Relaxed surfaces of AuRb4OCs5 (Cmcm)

Miller indices refer to the conventional cell with roughly a = 10.8 Å, b = 25.3 Å, c = 12.0 Å. A slab's termination, or an adsorbate's site, needn't be the most stable one. Unless it was free, the lattice is the bulk crystal's, which may come from another functional.

A (010) slab (2 Au, 10 Cs, 2 O and 8 Rb atoms, net moment 0.8 μB), relaxed in r2SCAN with the first 6 atoms held:
22
Lattice="10.7841 0 0 0 12.0257 0 0 0 24.9505" pbc="T T F"
Cs 3.365 0.001 12.314
Cs 7.419 0.001 12.314
Cs 3.365 6.012 12.314
Cs 7.419 6.012 12.314
Rb 0 9.019 12.336
Cs 0 3.006 12.53
Cs 0 9.019 8.153
Rb 0 3.006 8.346
Cs 3.383 0.009 8.409
Cs 7.401 0.009 8.409
Cs 3.383 6.004 8.409
Cs 7.401 6.004 8.409
O 5.392 0.01 10.337
Au 0 6.025 10.344
O 5.392 6.003 10.337
Au 0 12.014 10.344
Rb 5.392 3.006 10.441
Rb 5.392 9.019 10.411
Rb 2.841 9.019 16.456
Rb 7.943 9.019 16.456
Rb 2.9 3.006 16.636
Rb 7.885 3.006 16.636

A (010) slab (2 Au, 10 Cs, 2 O and 8 Rb atoms, net moment 0.8 μB), relaxed in r2SCAN:
22
Lattice="10.7841 0 0 0 12.0257 0 0 0 28.8546" pbc="T T F"
Rb 2.464 3.006 8.51
Rb 8.32 3.006 8.51
Cs 5.392 9.019 12.075
Rb 5.392 3.006 12.534
Cs 2.015 6.089 12.485
Cs 8.769 6.089 12.485
Cs 2.015 11.949 12.485
Cs 8.769 11.949 12.485
Rb 0 3.006 14.237
O 0 0 14.427
Au 5.392 0 14.427
O 0 6.013 14.427
Au 5.392 6.013 14.427
Rb 0 9.019 14.618
Rb 5.392 9.019 16.32
Cs 2.015 0.077 16.369
Cs 8.769 0.077 16.369
Cs 2.015 5.936 16.369
Cs 8.769 5.936 16.369
Cs 5.392 3.006 16.78
Rb 2.464 9.019 20.345
Rb 8.32 9.019 20.345

A (021) slab (4 Au, 20 Cs, 4 O and 16 Rb atoms, net moment 0.8 μB), relaxed in r2SCAN with the first 22 atoms held:
44
Lattice="10.7841 0 0 -5.3921 17.4452 0 0 0 32.9792" pbc="T T F"
Rb 2.805 2.564 12.497
Rb 7.979 2.564 12.497
Rb 0 11.22 12.56
Cs -2.027 14.716 13.385
Cs 2.027 14.716 13.385
Cs 5.392 9.656 14.049
O 0 13.3 14.731
Au 5.392 13.3 14.731
Cs 5.392 16.945 15.413
Cs -2.027 11.884 16.077
Cs 2.027 11.884 16.077
Rb 0 15.38 16.902
Rb 2.587 6.591 16.965
Rb 8.197 6.591 16.965
Cs 3.365 1.415 17.739
Cs 7.419 1.415 17.739
Rb 5.392 13.941 18.271
Au 0 0 19.087
O 5.392 0 19.087
Rb 0 3.504 19.903
Cs -2.027 16.03 20.435
Cs 2.027 16.03 20.435
Rb 0.01 5.94 8.732
Cs -2.066 9.694 8.836
Cs 2.088 9.716 8.846
Rb 5.436 5.595 8.951
Rb -0.062 16.747 9.2
Rb 5.376 17.346 9.481
O 0.021 8.303 10.125
Au 5.422 8.867 10.514
Rb 5.399 12.512 11.049
Cs -2.024 7.416 11.909
Cs 2.076 7.435 11.906
Rb 5.295 9.986 20.337
Rb 0 10.145 20.511
Rb 5.406 2.081 21.348
Cs 3.419 5.685 22.019
Cs 7.395 5.714 22.045
Cs -0.01 0.501 22.886
O 5.412 4.094 23.234
Au -0.03 4.209 23.35
Cs 3.4 3.265 24.905
Cs 7.397 3.257 24.912
Cs 0.121 7.43 24.985

A (130) slab (4 Au, 20 Cs, 4 O and 16 Rb atoms, net moment 0.5 μB), relaxed in r2SCAN with the first 20 atoms held:
44
Lattice="12.0257 0 0 0 20.5277 0 0 0 28.3409" pbc="T T F"
Rb 9.019 6.768 11.67
Au 0 16.996 11.802
Au 6.013 16.996 11.802
Rb 3.006 6.697 11.933
Cs -0.001 13.141 12.334
Cs 6.014 13.141 12.334
Rb 9.019 18.213 13.359
Cs 3.006 18.332 13.512
Cs -0.001 9.947 14.829
Cs 6.014 9.947 14.829
Rb 9.019 2.347 15.124
Rb 3.006 2.619 15.119
O 0 12.747 15.121
O 6.013 12.747 15.121
Rb 9.019 12.741 15.113
Rb 3.006 12.753 15.13
Cs 0.001 15.547 15.413
Cs 6.012 15.547 15.413
Cs 9.019 7.162 16.731
Rb 3.006 7.282 16.884
Cs 0.012 19.999 7.001
Cs 6.001 19.999 7.001
Cs 0.015 4.068 8.381
Cs 5.997 4.068 8.381
O 6.017 1.434 8.748
O 12.021 1.434 8.748
Rb 9.019 1.496 8.939
Rb 3.006 1.496 8.955
Rb 9.019 10.61 8.966
Rb 3.006 10.619 9.075
Cs 9.019 16.114 9.697
Rb 3.006 16.194 9.828
Cs 0.007 0.328 11.223
Cs 6.006 0.328 11.223
Cs 6.027 12.312 17.945
Cs 12.012 12.312 17.945
Rb 9.019 19.114 18.248
Au 0.004 8.498 18.419
Au 6.009 8.498 18.419
Rb 3.006 19.523 18.48
Cs 0.02 4.849 19.533
Cs 5.993 4.849 19.533
Rb 9.019 9.144 20.349
Cs 3.006 9.21 20.515
